Relaxed structures from a DFT study of Ge on Sb's site at the coherent twin boundary on (111) in GaSb (F-43m)

They can include metastable forms and reference structures, such as a clean host or a free molecule. Learned potentials proposed many of the starting structures, and made any amorphous part.

A guest at one site (Ga120GeSb119, charge -1), relaxed in r2SCAN:
240
Lattice="13.009 -7.5107 0 0 15.0215 0 0 0 35.4334" pbc="T T T"
Ga 10.837 -3.77 -0.002
Ga 4.326 0.012 -0.002
Ga 2.174 3.741 -0.002
Ga 10.857 3.759 -0.002
Ga 8.684 7.523 -0.002
Ga 2.153 11.27 -0.002
Ga 0.001 0 0.182
Sb 6.504 -3.755 2.642
Sb 10.872 -3.784 2.65
Ge 0 0 2.64
Sb 4.296 -0.012 2.65
Sb 8.673 0 2.643
Sb 2.137 3.726 2.65
Sb 6.506 3.756 2.642
Sb 10.85 3.797 2.65
Sb 0 7.509 2.642
Sb 4.336 7.511 2.643
Sb 8.713 7.498 2.65
Sb 2.159 11.308 2.65
Ga 8.681 -5.011 3.502
Ga 10.844 -1.273 3.509
Ga 2.011 -1.16 3.453
Ga 6.486 -1.242 3.509
Ga 0.001 2.322 3.454
Ga 4.33 2.5 3.502
Ga 8.691 2.516 3.509
Ga 2.167 6.238 3.51
Ga 6.525 6.269 3.509
Ga 11 6.35 3.453
Ga 0.001 10.023 3.502
Ga 4.32 10.027 3.51
Sb 2.159 -1.246 6.129
Sb 0 2.492 6.129
Sb 10.851 6.264 6.129
Sb 8.681 -5.012 6.164
Sb 6.502 -1.252 6.167
Sb 10.842 -1.254 6.167
Sb 4.329 2.499 6.164
Sb 8.674 2.506 6.167
Sb 2.167 6.257 6.167
Sb 6.507 6.259 6.167
Sb 0 10.023 6.164
Sb 4.335 10.017 6.167
Ga 10.856 -6.267 7.048
Ga 4.319 -2.493 7.038
Ga 8.672 -2.508 7.049
Ga 2.155 1.244 7.048
Ga 6.502 1.255 7.048
Ga 10.846 1.253 7.048
Ga 0.001 4.987 7.038
Ga 4.338 5.003 7.049
Ga 8.691 5.018 7.038
Ga 2.165 8.764 7.048
Ga 6.508 8.766 7.048
Ga 0.001 12.535 7.048
Sb 10.841 -6.259 9.726
Sb 4.332 -2.501 9.72
Sb 8.671 -2.504 9.727
Sb 2.167 1.251 9.726
Sb 6.505 1.253 9.727
Sb 10.842 1.251 9.727
Sb 0 5.002 9.72
Sb 4.337 5.007 9.727
Sb 8.677 5.01 9.72
Sb 2.167 8.761 9.727
Sb 6.504 8.764 9.727
Sb 0 12.519 9.726
Ga 8.673 -5.009 10.615
Ga 2.166 -1.251 10.616
Ga 6.501 -1.253 10.612
Ga 10.842 -1.255 10.612
Ga -0.001 2.501 10.616
Ga 4.334 2.502 10.615
Ga 8.673 2.506 10.612
Ga 2.165 6.256 10.612
Ga 6.507 6.258 10.612
Ga 10.842 6.26 10.616
Ga -0.001 10.015 10.615
Ga 4.334 10.017 10.612
Sb 8.673 -5.007 13.271
Sb 2.168 -1.251 13.272
Sb 6.504 -1.252 13.269
Sb 10.842 -1.252 13.269
Sb 0 2.504 13.272
Sb 4.337 2.504 13.271
Sb 8.674 2.505 13.269
Sb 2.168 6.258 13.269
Sb 6.506 6.259 13.269
Sb 10.841 6.259 13.272
Sb 0 10.014 13.271
Sb 4.336 10.016 13.269
Ga 6.504 -3.755 14.156
Ga 10.841 -3.756 14.157
Ga 0 0 14.157
Ga 4.336 0 14.157
Ga 8.673 0 14.153
Ga 2.168 3.755 14.157
Ga 6.505 3.755 14.156
Ga 10.841 3.755 14.157
Ga 0 7.51 14.156
Ga 4.336 7.511 14.153
Ga 8.673 7.511 14.157
Ga 2.168 11.266 14.157
Sb 6.505 -3.755 16.814
Sb 10.841 -3.755 16.815
Sb 0 0 16.815
Sb 4.337 0 16.815
Sb 8.673 0 16.812
Sb 2.169 3.756 16.814
Sb 6.505 3.756 16.814
Sb 10.841 3.755 16.815
Sb 0 7.511 16.814
Sb 4.337 7.511 16.812
Sb 8.673 7.511 16.815
Sb 2.169 11.266 16.815
Ga 10.841 -6.259 17.702
Ga 4.336 -2.504 17.702
Ga 8.672 -2.503 17.701
Ga 2.168 1.252 17.702
Ga 6.505 1.252 17.701
Ga 10.841 1.251 17.701
Ga 0 5.007 17.702
Ga 4.337 5.008 17.701
Ga 8.673 5.007 17.702
Ga 2.168 8.762 17.701
Ga 6.504 8.763 17.701
Ga 0 12.518 17.702
Sb 10.841 -6.259 20.358
Sb 4.337 -2.503 20.358
Sb 8.673 -2.503 20.358
Sb 2.169 1.252 20.358
Sb 6.505 1.252 20.358
Sb 10.841 1.252 20.358
Sb 0 5.008 20.358
Sb 4.337 5.008 20.358
Sb 8.673 5.007 20.358
Sb 2.169 8.763 20.358
Sb 6.505 8.763 20.358
Sb 0 12.518 20.358
Ga 8.672 -5.007 21.246
Ga 2.168 -1.252 21.246
Ga 6.504 -1.252 21.247
Ga 10.841 -1.252 21.247
Ga 0 2.504 21.246
Ga 4.337 2.504 21.246
Ga 8.673 2.504 21.247
Ga 2.168 6.259 21.246
Ga 6.505 6.259 21.247
Ga 10.841 6.259 21.246
Ga 0 10.014 21.246
Ga 4.336 10.014 21.247
Sb 8.673 -5.007 23.899
Sb 2.169 -1.251 23.9
Sb 6.505 -1.252 23.9
Sb 10.842 -1.251 23.9
Sb 0.001 2.504 23.9
Sb 4.337 2.504 23.899
Sb 8.673 2.504 23.9
Sb 2.168 6.259 23.9
Sb 6.505 6.259 23.9
Sb 10.841 6.259 23.9
Sb 0.001 10.015 23.899
Sb 4.337 10.015 23.9
Ga 6.505 -3.756 24.794
Ga 10.841 -3.756 24.793
Ga 0 0 24.793
Ga 4.336 0 24.793
Ga 8.673 0 24.793
Ga 2.168 3.755 24.793
Ga 6.504 3.755 24.794
Ga 10.841 3.756 24.793
Ga 0 7.512 24.794
Ga 4.336 7.511 24.793
Ga 8.673 7.511 24.793
Ga 2.168 11.266 24.793
Sb 6.507 -3.756 27.466
Sb 10.842 -3.756 27.464
Sb 0.001 0.001 27.464
Sb 4.336 0.001 27.464
Sb 8.674 0.001 27.464
Sb 2.169 3.755 27.464
Sb 6.504 3.755 27.466
Sb 10.842 3.757 27.464
Sb 0.001 7.513 27.466
Sb 4.337 7.511 27.464
Sb 8.675 7.511 27.464
Sb 2.169 11.268 27.464
Ga 8.676 -5.007 28.361
Ga 2.169 -1.25 28.359
Ga 6.506 -1.251 28.356
Ga 10.843 -1.251 28.356
Ga 0.002 2.504 28.359
Ga 4.336 2.503 28.362
Ga 8.674 2.505 28.356
Ga 2.169 6.26 28.356
Ga 6.507 6.26 28.356
Ga 10.843 6.26 28.359
Ga 0.002 10.018 28.361
Ga 4.338 10.016 28.356
Sb 8.679 -5.011 31.012
Sb 2.165 -1.25 31.009
Sb 6.503 -1.252 31.006
Sb 10.842 -1.253 31.006
Sb 0 2.5 31.009
Sb 4.33 2.5 31.012
Sb 8.673 2.505 31.006
Sb 2.167 6.258 31.006
Sb 6.506 6.259 31.006
Sb 10.844 6.261 31.009
Sb 0 10.022 31.012
Sb 4.336 10.016 31.006
Ga 10.847 -6.262 31.914
Ga 4.334 -2.502 31.896
Ga 8.673 -2.504 31.892
Ga 2.163 1.249 31.914
Ga 6.505 1.253 31.892
Ga 10.842 1.252 31.892
Ga 0.001 5.004 31.896
Ga 4.337 5.007 31.892
Ga 8.676 5.009 31.896
Ga 2.168 8.763 31.892
Ga 6.506 8.764 31.892
Ga 0.001 12.525 31.914
Sb 4.328 -2.498 34.547
Sb 8.674 -2.506 34.544
Sb 6.502 1.252 34.544
Sb 10.842 1.254 34.544
Sb 0 4.997 34.547
Sb 4.335 5.005 34.544
Sb 8.682 5.012 34.547
Sb 2.167 8.765 34.544
Sb 6.507 8.763 34.544
Sb 10.873 -6.278 34.565
Sb 2.136 1.233 34.565
Sb 0 12.555 34.565
Ga 6.499 -3.751 35.421
Ga 8.673 0 35.423
Ga 6.512 3.759 35.421
Ga 0.001 7.504 35.421
Ga 4.337 7.511 35.423

A guest at one site (Ga120GeSb119, charge -1), relaxed in r2SCAN:
240
Lattice="13.009 -7.5107 0 0 15.0215 0 0 0 35.4334" pbc="T T T"
Sb 6.505 -3.755 2.646
Sb 10.841 -3.755 2.646
Sb 0 0 2.646
Sb 4.337 0 2.646
Sb 8.673 0 2.647
Sb 2.168 3.756 2.646
Sb 6.505 3.755 2.646
Sb 10.841 3.756 2.646
Sb 0 7.511 2.646
Sb 4.337 7.511 2.647
Sb 8.673 7.511 2.646
Sb 2.169 11.266 2.646
Ga 8.674 -5.007 3.534
Ga 2.169 -1.251 3.535
Ga 6.505 -1.252 3.535
Ga 10.842 -1.252 3.535
Ga 0.001 2.504 3.535
Ga 4.337 2.504 3.534
Ga 8.673 2.505 3.535
Ga 2.168 6.259 3.535
Ga 6.506 6.259 3.535
Ga 10.842 6.259 3.535
Ga 0.001 10.015 3.534
Ga 4.337 10.015 3.535
Sb 8.674 -5.008 6.186
Sb 2.168 -1.251 6.187
Sb 6.504 -1.252 6.188
Sb 10.842 -1.252 6.188
Sb 0 2.503 6.187
Sb 4.336 2.503 6.186
Sb 8.673 2.505 6.188
Sb 2.167 6.258 6.188
Sb 6.506 6.258 6.188
Sb 10.842 6.259 6.187
Sb 0 10.015 6.186
Sb 4.337 10.016 6.188
Ga 10.842 -6.259 7.083
Ga 4.335 -2.502 7.085
Ga 8.673 -2.503 7.08
Ga 2.168 1.252 7.083
Ga 6.505 1.252 7.08
Ga 10.842 1.252 7.08
Ga 0.001 5.005 7.085
Ga 4.337 5.007 7.08
Ga 8.676 5.009 7.085
Ga 2.169 8.763 7.08
Ga 6.506 8.763 7.08
Ga 0.001 12.519 7.083
Sb 8.672 -2.505 9.749
Sb 6.503 1.252 9.749
Sb 10.841 1.252 9.749
Sb 4.336 5.006 9.749
Sb 2.167 8.763 9.749
Sb 6.505 8.763 9.749
Sb 10.843 -6.261 9.752
Sb 4.33 -2.5 9.755
Sb 2.165 1.25 9.752
Sb 0 5 9.755
Sb 8.679 5.011 9.755
Sb 0 12.521 9.752
Ga 8.674 -5.009 10.644
Ga 6.503 -1.253 10.64
Ga 10.841 -1.252 10.64
Ga 4.332 2.501 10.644
Ga 8.671 2.504 10.64
Ga 2.166 6.258 10.64
Ga 6.504 6.257 10.64
Ga -0.001 10.017 10.644
Ga 4.336 10.015 10.64
Ga 2.161 -1.249 10.661
Ga -0.001 2.496 10.661
Ga 10.846 6.262 10.661
Sb 8.682 -5.012 13.292
Sb 6.502 -1.252 13.288
Sb 10.842 -1.254 13.288
Sb 2.136 -1.233 13.309
Sb 0 2.466 13.309
Sb 4.328 2.499 13.292
Sb 8.674 2.506 13.288
Sb 2.167 6.257 13.288
Sb 6.507 6.259 13.288
Sb 10.873 6.278 13.309
Sb 0 10.025 13.292
Sb 4.335 10.017 13.288
Ga 6.511 -3.76 14.165
Ga 10.856 -3.759 14.176
Ga 4.325 -0.012 14.175
Ga 8.672 0 14.167
Ga 2.152 3.752 14.175
Ga 6.498 3.751 14.165
Ga 10.836 3.771 14.176
Ga 0 7.518 14.165
Ga 4.336 7.511 14.167
Ga 8.683 7.499 14.176
Ga 2.173 11.281 14.176
Ga 0 0 14.359
Sb 6.506 -3.756 16.82
Sb 10.85 -3.797 16.827
Ge 0 0 16.818
Sb 4.296 0.012 16.827
Sb 8.673 0 16.82
Sb 2.159 3.714 16.827
Sb 6.503 3.754 16.82
Sb 10.872 3.784 16.827
Sb 0 7.512 16.82
Sb 4.336 7.511 16.821
Sb 8.713 7.523 16.827
Sb 2.137 11.295 16.827
Ga 10.998 -6.351 17.631
Ga 2.01 1.161 17.631
Ga -0.001 12.7 17.631
Ga 4.328 -2.5 17.68
Ga 8.69 -2.516 17.687
Ga 6.485 1.242 17.687
Ga 10.842 1.273 17.687
Ga -0.001 4.998 17.68
Ga 4.318 4.995 17.687
Ga 8.679 5.011 17.68
Ga 2.165 8.784 17.687
Ga 6.524 8.753 17.687
Sb 10.85 -6.265 20.308
Sb 4.329 -2.499 20.343
Sb 8.674 -2.506 20.347
Sb 2.158 1.246 20.307
Sb 6.502 1.252 20.347
Sb 10.842 1.254 20.347
Sb 0 4.998 20.343
Sb 4.335 5.005 20.347
Sb 8.68 5.011 20.343
Sb 2.166 8.765 20.347
Sb 6.507 8.763 20.347
Sb 0 12.529 20.308
Ga 8.69 -5.018 21.213
Ga 6.501 -1.255 21.223
Ga 10.844 -1.253 21.223
Ga 2.153 -1.244 21.222
Ga -0.001 2.487 21.222
Ga 4.318 2.493 21.213
Ga 8.671 2.507 21.223
Ga 2.164 6.257 21.223
Ga 6.507 6.256 21.223
Ga 10.854 6.267 21.222
Ga -0.001 10.035 21.213
Ga 4.337 10.018 21.223
Sb 8.677 -5.009 23.875
Sb 2.167 -1.251 23.881
Sb 6.504 -1.252 23.882
Sb 10.841 -1.252 23.882
Sb 0 2.503 23.881
Sb 4.332 2.501 23.875
Sb 8.673 2.504 23.882
Sb 2.168 6.259 23.882
Sb 6.505 6.259 23.882
Sb 10.842 6.26 23.881
Sb 0 10.019 23.875
Sb 4.336 10.015 23.882
Ga 6.508 -3.758 24.767
Ga 10.842 -3.757 24.77
Ga -0.001 0 24.773
Ga 4.333 -0.001 24.77
Ga 8.672 0 24.77
Ga 2.166 3.753 24.77
Ga 6.5 3.753 24.767
Ga 10.841 3.757 24.77
Ga -0.001 7.515 24.767
Ga 4.336 7.51 24.77
Ga 8.674 7.51 24.77
Ga 2.167 11.268 24.77
Sb 6.506 -3.756 27.446
Sb 10.841 -3.755 27.448
Sb 0.001 0 27.449
Sb 4.337 0 27.448
Sb 8.673 0 27.447
Sb 2.169 3.756 27.448
Sb 6.504 3.755 27.446
Sb 10.841 3.756 27.448
Sb 0.001 7.512 27.446
Sb 4.337 7.511 27.447
Sb 8.673 7.511 27.448
Sb 2.169 11.266 27.448
Ga 8.674 -5.007 28.338
Ga 2.17 -1.251 28.338
Ga 6.506 -1.252 28.336
Ga 10.843 -1.251 28.336
Ga 0.001 2.505 28.338
Ga 4.337 2.504 28.338
Ga 8.673 2.505 28.336
Ga 2.169 6.26 28.336
Ga 6.506 6.259 28.336
Ga 10.842 6.26 28.338
Ga 0.001 10.015 28.338
Ga 4.338 10.015 28.336
Sb 8.673 -5.007 30.993
Sb 2.168 -1.252 30.993
Sb 6.505 -1.252 30.992
Sb 10.841 -1.252 30.992
Sb 0 2.504 30.993
Sb 4.336 2.504 30.993
Sb 8.672 2.504 30.992
Sb 2.168 6.259 30.992
Sb 6.504 6.259 30.992
Sb 10.841 6.259 30.993
Sb 0 10.014 30.993
Sb 4.337 10.014 30.992
Ga 10.841 -6.259 31.879
Ga 4.337 -2.503 31.879
Ga 8.673 -2.503 31.879
Ga 2.169 1.252 31.879
Ga 6.505 1.252 31.879
Ga 10.841 1.252 31.879
Ga 0.001 5.008 31.879
Ga 4.337 5.008 31.879
Ga 8.673 5.007 31.879
Ga 2.169 8.763 31.879
Ga 6.505 8.762 31.879
Ga 0.001 12.518 31.879
Sb 10.841 -6.259 34.536
Sb 4.337 -2.504 34.535
Sb 8.673 -2.503 34.536
Sb 2.168 1.252 34.536
Sb 6.505 1.252 34.536
Sb 10.841 1.252 34.536
Sb 0 5.007 34.535
Sb 4.336 5.007 34.536
Sb 8.673 5.007 34.535
Sb 2.169 8.763 34.536
Sb 6.505 8.762 34.536
Sb 0 12.518 34.536
Ga 6.505 -3.755 35.424
Ga 10.842 -3.755 35.424
Ga 0.001 0 35.424
Ga 4.337 0 35.424
Ga 8.673 0 35.425
Ga 2.169 3.756 35.424
Ga 6.505 3.756 35.424
Ga 10.841 3.756 35.424
Ga 0.001 7.511 35.424
Ga 4.337 7.511 35.425
Ga 8.673 7.511 35.424
Ga 2.169 11.266 35.424
